Relaxed crystal structures

K2SnS2 (P21/c), relaxed in r2SCAN+rVV10:
{"group": "P2_1/c", "cell": {"a": 10.209, "b": 7.988, "c": 7.825, "beta": 106.45}, "sites": [["K", "4e", 0.0395, 0.2364, 0.0223], ["K", "4e", 0.3174, 0.636, -0.0046], ["Sn", "4e", 0.3501, 0.14, 0.934], ["S", "4e", 0.147, 0.5452, 0.282], ["S", "4e", 0.4625, 0.5455, 0.7008]]}

K2SnS2 (P21/c), relaxed in r2SCAN+rVV10:
{"group": "P2_1/c", "cell": {"a": 10.25, "b": 8.599, "c": 7.078, "beta": 85.42}, "sites": [["K", "4e", 0.9918, 0.8712, 0.7714], ["K", "4e", 0.3627, 0.1312, 0.8887], ["Sn", "4e", 0.3239, 0.8677, 0.406], ["S", "4e", 0.205, 0.8557, 0.0944], ["S", "4e", 0.2011, 0.0896, 0.5458]]}

Cu2SnSeS2 (Cmc21), relaxed in r2SCAN+rVV10:
{"group": "Cmc2_1", "cell": {"a": 11.57, "b": 6.693, "c": 6.426}, "sites": [["Cu", "8b", 0.1799, 0.1554, 0], ["Sn", "4a", 0, 0.3095, 0.466], ["Se", "4a", 0, 0.309, 0.8742], ["S", "8b", 0.1781, 0.1552, 0.3546]]}

Cu2SnSeS2 (Cc), relaxed in r2SCAN+rVV10:
{"group": "Cc", "cell": {"a": 6.719, "b": 11.641, "c": 6.741, "beta": 109.57}, "sites": [["Sn", "4a", 0, 0.096, 0], ["Cu", "4a", -0.0467, 0.4189, -0.0305], ["Cu", "4a", -0.0059, 0.7364, -0.0294], ["Se", "4a", 0.3422, 0.4051, 0.0897], ["S", "4a", 0.3808, 0.0834, 0.1134], ["S", "4a", 0.3504, 0.762, 0.113]]}
